Relaxed structures: Pnma NaMgF3(001) on F-43m GaN(110)

1 cell of NaMgF3(001) on 3 of GaN(110), with [100] along [1-1-2]; the film is strained by +3.1% and +1.2% in the plane and −1.6% along its normal. The learned potential PET-MAD placed the film on the substrate, for up to three pairs of terminations. DFT then relaxed up to 6 Å on each side of the interface, with the rest of the substrate held and the rest of the film rigid, and the same atoms of each slab alone.

The interface (42 F, 36 Ga, 14 Mg, 36 N and 14 Na atoms), relaxed in r2SCAN+rVV10:
142
Lattice="3.1795 4.4965 0 -6.359 4.4965 0 0 0 50.4" pbc="T T F"
N -3.177 3.362 7.077
N 0.003 3.362 7.077
N -3.177 7.858 7.077
Ga -1.588 2.466 7.305
Ga 1.592 2.466 7.305
Ga -1.588 6.962 7.305
Ga 0.002 0.015 8.634
Ga -3.177 4.512 8.634
Ga 0.002 4.512 8.634
N -4.768 5.612 8.674
N -1.588 5.612 8.674
N 1.591 5.612 8.674
Ga -1.589 2.258 10.286
Ga 1.591 2.258 10.286
N -3.179 3.382 10.259
N 0.001 3.382 10.259
Ga -1.589 6.754 10.286
N -3.179 7.878 10.259
Ga 0 0 11.852
N -1.59 1.124 11.852
Ga -3.179 4.497 11.852
Ga 0 4.497 11.852
N -4.769 5.621 11.852
N -1.59 5.621 11.852
Ga -1.59 2.248 13.442
Ga 1.59 2.248 13.442
N -3.179 3.372 13.442
N 0 3.372 13.442
Ga -1.59 6.745 13.442
N -3.179 7.869 13.442
Ga 0 0 15.032
N -1.59 1.124 15.032
Ga -3.179 4.497 15.032
Ga 0 4.497 15.032
N -4.769 5.621 15.032
N -1.59 5.621 15.032
Ga -1.59 2.248 16.621
Ga 1.59 2.248 16.621
N -3.179 3.372 16.621
N 0 3.372 16.621
Ga -1.59 6.745 16.621
N -3.179 7.869 16.621
Ga 0 0 18.211
N -1.59 1.124 18.211
Ga -3.179 4.497 18.211
Ga 0 4.497 18.211
N -4.769 5.621 18.211
N -1.59 5.621 18.211
Ga -1.589 2.24 19.813
Ga 1.589 2.246 19.795
N -3.178 3.364 19.788
N -0.002 3.368 19.792
Ga -1.591 6.742 19.804
N -3.18 7.863 19.789
Ga -6.355 4.496 21.36
Ga -3.18 4.494 21.357
Ga -0.007 4.499 21.363
N -4.771 5.622 21.374
N -1.593 5.626 21.404
N 1.591 5.617 21.418
N -3.163 3.352 22.941
N -3.182 7.843 22.946
Ga 1.573 2.261 22.991
N -0.021 3.374 22.954
Ga -1.583 6.756 23.019
Ga -1.586 2.235 23.058
Ga -3.192 4.658 24.348
Ga 0.022 0.124 24.363
Ga -0.018 4.635 24.387
N -4.778 5.616 24.51
N 1.601 5.584 24.677
N -1.602 5.651 24.662
F -3.379 3.503 25.827
F 0.249 3.462 25.924
F -3.219 8.012 26.115
Mg -1.533 6.778 26.573
Na -1.608 2.958 26.819
Mg 1.537 4.617 26.8
Na -4.721 5.943 26.831
F 0.053 5.792 27.35
F -0.398 1.239 27.8
F -4.454 3.698 28.029
F -2.716 5.897 27.956
F 1.291 3.407 28.354
F -1.508 3.567 28.953
Mg -3.246 4.526 29.317
Na -3.045 8.052 29.321
Mg -0.001 2.316 29.418
Na -0.21 5.461 29.533
F -4.864 5.594 29.886
F -1.269 1.198 30.437
F -3.772 3.026 30.501
F -2.24 5.338 30.863
F 0.311 3.462 30.99
F -3.297 7.811 31.542
Na -1.783 3.205 31.928
Mg 1.571 4.578 32.017
Mg -1.609 6.825 32.016
Na -4.613 5.952 32.105
F 0.081 5.84 32.49
F -0.346 1.198 33.037
F -4.153 3.89 33.035
F 1.242 3.447 33.59
F -2.563 6.138 33.589
F -1.51 3.59 34.135
Na -3.021 8.199 34.522
Mg -0.018 2.329 34.61
Mg -3.199 4.577 34.61
Na -0.193 5.452 34.696
F -4.886 5.564 35.084
F -1.28 1.214 35.631
F -3.835 3.016 35.629
F 0.311 3.461 36.182
F -2.245 5.265 36.182
F -3.297 7.811 36.727
Na -1.783 3.205 37.114
Mg 1.571 4.578 37.203
Mg -1.609 6.825 37.202
Na -4.613 5.952 37.29
F 0.081 5.84 37.676
F -0.346 1.198 38.223
F -4.153 3.89 38.221
F 1.219 3.436 38.79
F -2.57 6.114 38.789
F -1.514 3.585 39.399
Na -3.042 8.17 39.728
Mg -0.027 2.306 39.838
Mg -3.216 4.561 39.836
Na -0.206 5.435 39.853
F -4.915 5.52 40.299
F -1.286 1.071 40.715
F -3.964 2.963 40.712
F 0.39 3.338 41.487
F -2.385 5.299 41.485
F -3.369 7.708 42.348
Mg 1.572 4.659 42.368
Mg -1.534 6.855 42.365
Na -4.786 5.712 42.582
Na -1.67 3.373 42.751
F -0.133 5.542 42.86
F -0.556 1.401 43.336
F -3.899 3.764 43.334

The strained slab of Pnma NaMgF3(001) alone (42 F, 14 Mg and 14 Na atoms), relaxed in r2SCAN+rVV10:
70
Lattice="3.1795 4.4965 0 -6.359 4.4965 0 0 0 30.72" pbc="T T F"
F 0.509 3.246 6.641
F -2.5 5.375 6.64
F -3.102 8.076 7.118
Na -4.728 5.775 7.21
Na -1.608 3.445 7.386
Mg 1.565 4.48 7.603
Mg -1.69 6.782 7.603
F 0.138 5.914 7.667
F -0.425 1.296 8.485
F -4.028 3.845 8.484
F 1.246 3.57 9.259
F -2.443 6.177 9.258
F -1.483 3.622 9.666
Mg -0.015 2.333 10.132
Mg -3.188 4.576 10.132
Na -3.015 8.198 10.113
Na -0.172 5.474 10.225
F -4.893 5.544 10.571
F -1.271 1.205 11.172
F -3.835 3.015 11.17
F 0.306 3.423 11.76
F -2.268 5.242 11.76
F -3.301 7.798 12.29
Na -1.786 3.192 12.676
Mg 1.568 4.565 12.765
Mg -1.612 6.812 12.764
Na -4.616 5.939 12.853
F 0.078 5.827 13.239
F -0.349 1.185 13.786
F -4.156 3.877 13.784
F 1.238 3.434 14.338
F -2.567 6.125 14.338
F -1.513 3.578 14.883
Na -3.024 8.186 15.27
Mg -0.021 2.316 15.358
Mg -3.202 4.564 15.358
Na -0.196 5.439 15.444
F -4.889 5.551 15.832
F -1.283 1.201 16.379
F -3.838 3.003 16.377
F 0.307 3.448 16.93
F -2.248 5.252 16.93
F -3.301 7.798 17.476
Na -1.786 3.192 17.862
Mg 1.568 4.565 17.951
Na -4.616 5.939 18.038
Mg -1.612 6.812 17.95
F 0.078 5.827 18.424
F -0.349 1.185 18.971
F -4.156 3.877 18.969
F 1.216 3.423 19.538
F -2.573 6.101 19.537
F -1.518 3.572 20.147
Na -3.046 8.157 20.476
Mg -0.03 2.293 20.586
Mg -3.219 4.548 20.585
Na -0.209 5.422 20.601
F -4.918 5.507 21.047
F -1.289 1.058 21.463
F -3.967 2.95 21.46
F 0.387 3.325 22.235
F -2.388 5.287 22.234
Mg 1.568 4.646 23.116
Mg -1.537 6.842 23.114
F -3.372 7.696 23.096
Na -4.79 5.699 23.331
Na -1.674 3.36 23.499
F -0.137 5.529 23.608
F -0.56 1.388 24.084
F -3.902 3.751 24.082
